Relaxed structures from a DFT study of Ti vacancy in TiSi2 (Fddd)

They can include metastable forms and reference structures, such as a clean host or a free molecule. Learned potentials proposed many of the starting structures, and made any amorphous part.

A periodic cell (Si64Ti31), relaxed in r2SCAN:
95
Lattice="0 8.2276 8.5219 0 -8.2276 8.5219 9.5573 -8.2276 0" pbc="T T T"
Ti 4.756 -4.092 0.007
Si 8.375 -8.941 2.148
Ti 8.364 -6.164 2.127
Si 5.956 -4.832 2.129
Si 3.572 -3.4 2.148
Si 1.195 0.735 2.13
Si 0.09 -2.702 4.185
Si 2.301 -1.411 4.185
Si 7.178 -9.567 4.267
Ti 4.78 -8.225 4.256
Ti 9.553 -8.193 4.284
Si 7.172 -6.886 4.258
Si 4.776 -5.455 4.258
Ti 2.395 -4.148 4.284
Ti 7.168 -4.117 4.256
Si 4.77 -2.775 4.267
Ti 4.756 -0.022 4.252
Si 2.388 1.319 4.257
Si 0.003 2.788 4.259
Si 8.372 -13.06 6.388
Ti 8.373 -10.293 6.384
Si 5.974 -8.947 6.391
Si 3.589 -7.521 6.378
Si 8.358 -7.521 6.404
Ti 1.2 -6.171 6.391
Ti 5.974 -6.171 6.391
Si 3.589 -4.821 6.404
Si 8.358 -4.821 6.378
Si 1.182 -3.377 6.389
Si 5.974 -3.394 6.391
Ti 3.574 -2.049 6.384
Ti 8.373 -2.049 6.398
Si 1.208 -0.737 6.39
Si 5.974 -0.727 6.391
Si 3.576 0.719 6.388
Ti 1.19 2.057 6.391
Si 1.208 4.851 6.392
Si 7.163 -13.672 8.525
Ti 9.552 -12.336 8.528
Si 7.172 -11.005 8.525
Si 4.77 -9.567 8.515
Si 9.556 -9.566 8.521
Ti 2.395 -8.193 8.498
Ti 7.168 -8.225 8.525
Si 0.003 -6.908 8.525
Si 4.776 -6.886 8.523
Si 7.172 -5.455 8.523
Si 2.388 -5.44 8.523
Ti 4.78 -4.116 8.525
Ti 9.553 -4.148 8.498
Si 2.392 -2.775 8.521
Si 7.178 -2.775 8.515
Si 4.776 -1.336 8.525
Ti 2.396 -0.005 8.528
Ti 7.191 -0.022 8.529
Si 0.003 1.326 8.523
Si 4.784 1.331 8.525
Si 2.388 2.795 8.525
Si 2.3 5.526 8.597
Si 0.09 6.816 8.597
Si 3.573 -8.942 10.634
Si 8.361 -8.942 10.648
Si 3.587 -3.399 10.648
Si 8.375 -3.4 10.634
Ti 3.583 2.05 10.649
Si 8.361 -11.626 10.655
Ti 5.955 -10.284 10.652
Si 5.956 -7.509 10.652
Ti 3.583 -6.164 10.654
Ti 8.364 -6.177 10.654
Si 1.195 -4.854 10.652
Si 5.991 -4.832 10.653
Ti 1.195 -2.057 10.652
Ti 5.993 -2.057 10.652
Si 3.587 -0.715 10.655
Si 1.195 0.741 10.652
Si 5.991 0.718 10.651
Si 1.195 3.379 10.652
Si 9.556 -11.003 12.782
Si 7.172 -9.564 12.778
Ti 9.552 -8.233 12.775
Si 7.163 -6.897 12.778
Si 4.784 -5.444 12.778
Ti 2.396 -4.109 12.775
Ti 7.191 -4.092 12.774
Si 4.776 -2.778 12.778
Si 2.392 -1.339 12.782
Si 2.388 1.326 12.78
Si 0.003 2.794 12.779
Si 8.372 -7.509 14.916
Ti 5.974 -6.171 14.913
Si 3.576 -4.833 14.916
Si 5.974 -3.387 14.913
Ti 3.574 -2.065 14.919
Si 1.182 -0.737 14.914
